Relaxed crystal structures

BiGaO3 (P4mm), relaxed in r2SCAN+D4:
{"group": "P4mm", "cell": {"a": 3.668, "c": 4.708}, "sites": [["Bi", "1a", 0, 0, 0], ["Ga", "1b", 0.5, 0.5, 0.5591], ["O", "1b", 0.5, 0.5, 0.1739], ["O", "2c", 0.5, 0, 0.7027]]}

BiZnO2F (P4mm), relaxed in r2SCAN+D4:
{"group": "P4mm", "cell": {"a": 3.816, "c": 4.894}, "sites": [["Bi", "1a", 0, 0, 0], ["Zn", "1b", 0.5, 0.5, 0.6209], ["F", "1b", 0.5, 0.5, 0.2243], ["O", "2c", 0.5, 0, 0.7638]]}

BiCuS2 (C2/m), relaxed in r2SCAN+D4:
{"group": "C2/m", "cell": {"a": 14.757, "b": 3.918, "c": 6.14, "beta": 100.3}, "sites": [["Bi", "4i", 0.1832, 0.5, 0.7363], ["Cu", "4i", 0.0873, 0, 0.1618], ["S", "4i", 0.1546, 0.5, 0.3105], ["S", "4i", 0.0668, 0, 0.7827]]}

Bi(OH)2F (Pmmn), relaxed in r2SCAN+D4:
{"group": "Pmmn", "origin": 2, "cell": {"a": 7.156, "b": 3.63, "c": 4.957}, "sites": [["Bi", "2a", 0.25, 0.25, 1.0079], ["F", "2b", 0.25, 0.75, 0.3143], ["O", "4f", 0.5549, 0.25, 0.2042], ["H", "4f", 0.5807, 0.25, 0.3965]]}

Bi(OH)2F (P21/m), relaxed in r2SCAN+D4:
{"group": "P2_1/m", "cell": {"a": 3.674, "b": 7.197, "c": 4.895, "beta": 98.69}, "sites": [["Bi", "2e", 0.2038, 0.25, 0.0024], ["O", "4f", 0.2799, 0.5547, 0.2088], ["H", "4f", 0.2762, 0.5751, 0.4043], ["F", "2e", 0.8305, 0.25, 0.3222]]}

Bi2OTeS (P4/nmm), relaxed in r2SCAN+D4:
{"group": "P4/nmm", "origin": 2, "cell": {"a": 4.018, "c": 15.237}, "sites": [["Bi", "2c", 0.25, 0.25, 0.0808], ["Bi", "2c", 0.25, 0.25, 0.618], ["S", "2c", 0.25, 0.25, 0.4047], ["Te", "2c", 0.25, 0.25, 0.805], ["O", "2a", 0.75, 0.25, 0]]}

Bi2OS2 (Pnma), relaxed in r2SCAN+D4:
{"group": "Pnma", "cell": {"a": 11.749, "b": 3.836, "c": 10.553}, "sites": [["Bi", "4c", 0.5296, 0.25, 0.1777], ["Bi", "4c", 0.6516, 0.75, 0.4476], ["S", "4c", 0.6402, 0.75, 0.0569], ["O", "4c", 0.6582, 0.25, 0.3258], ["S", "4c", 0.4379, 0.75, 0.3699]]}

Bi2OS2 (Cmcm), relaxed in r2SCAN+D4:
{"group": "Cmcm", "cell": {"a": 3.923, "b": 28.002, "c": 3.972}, "sites": [["Bi", "4c", 0, 0.2947, 0.25], ["Bi", "4c", 0, 0.0688, 0.25], ["S", "4c", 0, 0.4414, 0.25], ["S", "4c", 0, 0.1574, 0.25], ["O", "4c", 0, 0.7498, 0.25]]}
